Relaxed point defects in KYMgCdS3Se (R3m)

Each is one defect in a periodic cell, named by the atoms that it adds and removes. Nearby atoms may have rearranged, and its site needn't be the most stable one. Unless it was free, the lattice is the bulk crystal's, which may come from another functional.

P in place of one S atom (Cd7K7Mg7PS20Se7Y7, charge +1), loosely relaxed in r2SCAN+rVV10:
56
Lattice="-10.2339 3.5451 0 -2.0468 10.6354 0 -2.0468 -1.1817 -14.062" pbc="T T T"
K -4.094 2.323 -14.052
K -4.116 9.432 -14.056
S -6.184 3.527 -11.955
S -12.323 7.078 -11.96
S -10.251 10.625 -11.987
S -8.23 7.046 -11.921
S -4.072 -0.074 -11.81
S -10.374 3.467 -11.812
S -4.151 7.143 -11.827
Y -6.151 1.176 -10.471
Y -2.12 1.315 -10.503
Y -8.264 4.66 -10.469
Y -4.172 4.738 -10.475
Y -10.267 8.233 -10.477
Y -12.197 11.677 -10.527
Y -6.285 8.188 -10.358
S -8.251 2.299 -9.07
S -4.134 2.374 -9.069
S -6.241 5.756 -9.1
S -10.305 5.873 -9.063
S -12.319 9.409 -9.081
S -8.349 9.474 -9.111
S -4.856 9.011 -8.124
Mg -6.087 5.78 -6.672
Mg -8.272 9.587 -6.679
Mg -8.13 2.403 -6.631
Mg -4.026 2.359 -6.63
Mg -10.155 5.998 -6.626
Mg -12.271 9.456 -6.636
P -6.116 8.294 -6.448
Mg -3.855 9.579 -5.968
S -8.18 4.735 -5.927
S -4.031 4.699 -5.93
S -10.222 8.326 -5.915
S -8.14 11.906 -5.93
S -1.952 1.333 -5.84
S -12.11 11.775 -5.842
Cd -5.945 8.4 -3.806
Cd -8.131 4.762 -3.408
Cd -4.053 4.753 -3.41
Cd -10.162 8.292 -3.393
Cd -8.141 11.853 -3.41
Cd -1.996 1.372 -3.321
Cd -12.099 11.769 -3.322
Se -6.079 6.095 -2.447
Se -8.004 9.433 -2.43
Se -3.996 9.513 -2.435
Se -4.093 2.422 -2.184
Se -10.136 5.949 -2.176
Se -1.989 5.874 -2.195
Se -10.139 13.059 -2.19
K -4.077 7.142 -0.056
K -10.149 10.614 -0.087
K -6.074 10.604 -0.056
K -6.151 3.682 -0.04
K -8.122 7.108 -0.047

P in place of one S atom (Cd7K7Mg7PS20Se7Y7, charge +3), loosely relaxed in r2SCAN+rVV10:
56
Lattice="-10.2339 3.5451 0 -2.0468 10.6354 0 -2.0468 -1.1817 -14.062" pbc="T T T"
K -8.174 2.502 -14.05
K -4.11 9.428 -14.05
K -4.09 2.326 -14.019
S -6.133 3.561 -11.957
S -12.283 7.138 -11.991
S -10.162 10.633 -12.021
S -10.323 3.497 -11.851
S -8.185 7.075 -11.934
S -4.011 -0.063 -11.797
S -4.107 7.182 -11.81
Y -2.054 1.382 -10.574
Y -12.093 11.703 -10.598
Y -6.088 1.214 -10.481
Y -8.222 4.67 -10.487
Y -4.121 4.764 -10.477
Y -10.231 8.267 -10.492
Y -6.27 8.193 -10.415
S -8.199 2.319 -9.085
S -4.06 2.386 -9.086
S -6.203 5.81 -9.113
S -10.259 5.9 -9.094
S -12.277 9.47 -9.097
S -8.276 9.483 -9.122
S -5.005 8.932 -7.783
Mg -8.178 2.325 -6.658
Mg -4.068 2.36 -6.665
Mg -6.241 5.606 -6.737
Mg -10.216 5.945 -6.669
Mg -12.34 9.425 -6.672
Mg -8.477 9.557 -6.744
P -6.229 8.206 -6.291
S -8.151 11.833 -5.96
S -2.015 1.33 -5.86
S -8.281 4.646 -5.904
S -4.128 4.719 -5.945
S -10.314 8.261 -5.902
S -12.158 11.726 -5.86
Mg -3.86 9.587 -5.671
Cd -6.032 8.37 -3.737
Cd -4.035 4.777 -3.452
Cd -8.098 11.865 -3.468
Cd -1.993 1.478 -3.362
Cd -8.135 4.748 -3.41
Cd -10.174 8.287 -3.404
Cd -12.018 11.73 -3.356
Se -3.966 9.542 -2.615
Se -6.085 6.081 -2.42
Se -8.037 9.453 -2.398
Se -4.108 2.454 -2.201
Se -1.993 5.868 -2.19
Se -10.126 5.952 -2.17
Se -10.1 13.041 -2.202
K -6.014 10.617 -0.054
K -8.114 7.116 -0.004
K -4.046 7.173 -0.029
K -10.172 10.648 -0.03

P in place of one S atom (Cd7K7Mg7PS20Se7Y7, atomic moments summing to 0.5 μB), relaxed in r2SCAN+rVV10:
56
Lattice="-10.2339 3.5451 0 -2.0468 10.6354 0 -2.0468 -1.1817 -14.062" pbc="T T T"
K -4.101 2.363 -14.054
K -10.235 5.919 -14.056
K -14.316 12.985 -14.058
K -8.178 2.328 -14.027
K -6.122 5.908 -14.041
S -4.091 0 -11.927
S -10.224 3.556 -11.922
S -6.138 3.562 -11.906
S -12.289 7.097 -11.921
S -8.178 7.093 -11.918
S -4.092 7.09 -11.913
S -10.238 10.633 -11.929
Y -6.139 1.189 -10.465
Y -2.045 1.184 -10.461
Y -10.24 8.27 -10.463
Y -12.281 11.824 -10.459
Y -8.188 4.74 -10.447
Y -4.095 4.736 -10.437
Y -6.139 8.282 -10.44
S -8.186 2.368 -9.063
S -4.093 2.363 -9.057
S -10.237 5.912 -9.055
S -12.281 9.461 -9.056
S -8.212 9.468 -9.093
S -4.079 9.467 -9.065
S -6.145 5.927 -9.011
Mg -8.283 9.48 -6.672
Mg -8.187 2.364 -6.631
Mg -4.094 2.365 -6.624
Mg -10.23 5.949 -6.621
Mg -6.208 5.868 -6.56
Mg -12.34 9.473 -6.622
Mg -4.029 9.541 -6.621
S -2.029 1.25 -5.903
S -8.238 4.702 -5.878
S -4.132 4.725 -5.896
S -10.304 8.296 -5.928
P -6.147 8.388 -5.942
S -12.261 11.827 -5.917
S -8.195 11.837 -5.934
Cd -6.045 8.077 -3.466
Cd -2.046 1.147 -3.387
Cd -8.189 4.701 -3.356
Cd -4.083 4.694 -3.378
Cd -10.241 8.251 -3.412
Cd -12.275 11.816 -3.398
Cd -8.174 11.789 -3.419
Se -8.112 9.383 -2.36
Se -4.09 2.332 -2.23
Se -10.238 5.896 -2.226
Se -2.037 5.901 -2.24
Se -4.098 9.419 -2.236
Se -10.21 12.957 -2.226
Se -6.129 5.83 -2.149
K -10.206 10.603 -0.014
K -6.143 10.613 -0.005

P in place of one S atom (Cd7K7Mg7PS20Se7Y7, charge +2, atomic moments summing to 0.6 μB), loosely relaxed in r2SCAN+rVV10:
56
Lattice="-10.2339 3.5451 0 -2.0468 10.6354 0 -2.0468 -1.1817 -14.062" pbc="T T T"
K -4.086 2.33 -14.046
S -6.14 3.558 -11.956
S -12.285 7.137 -11.989
S -10.167 10.627 -12.023
S -10.328 3.492 -11.851
S -8.186 7.077 -11.927
S -4.013 -0.07 -11.788
S -4.116 7.187 -11.803
Y -2.055 1.383 -10.578
Y -12.097 11.697 -10.605
Y -6.095 1.208 -10.485
Y -8.227 4.674 -10.492
Y -4.128 4.765 -10.483
Y -10.23 8.263 -10.494
Y -6.273 8.191 -10.385
S -8.206 2.319 -9.095
S -4.065 2.384 -9.092
S -6.207 5.792 -9.105
S -10.264 5.9 -9.094
S -12.279 9.464 -9.103
S -8.294 9.488 -9.117
S -4.98 8.944 -7.824
Mg -8.171 2.344 -6.653
Mg -4.064 2.359 -6.654
Mg -6.205 5.655 -6.703
Mg -10.209 5.95 -6.655
Mg -12.323 9.432 -6.661
Mg -8.427 9.556 -6.713
P -6.208 8.229 -6.298
S -8.158 11.85 -5.955
S -2.009 1.319 -5.869
S -8.26 4.667 -5.913
S -4.104 4.71 -5.944
S -10.298 8.269 -5.904
S -12.155 11.737 -5.871
Mg -3.888 9.566 -5.637
Cd -6.047 8.352 -3.69
Cd -1.995 1.475 -3.357
Cd -8.155 4.743 -3.397
Cd -4.052 4.764 -3.428
Cd -10.184 8.281 -3.384
Cd -12.016 11.718 -3.354
Cd -8.121 11.869 -3.439
Se -3.959 9.537 -2.633
Se -6.092 6.054 -2.409
Se -8.053 9.462 -2.395
Se -4.099 2.438 -2.192
Se -2.003 5.868 -2.185
Se -10.132 5.95 -2.157
Se -10.121 13.046 -2.188
K -4.052 7.181 -0.067
K -10.154 10.636 -0.078
K -6.012 10.609 -0.094
K -6.123 3.685 -0.032
K -8.107 7.128 -0.041
K -2.066 10.608 -0.019
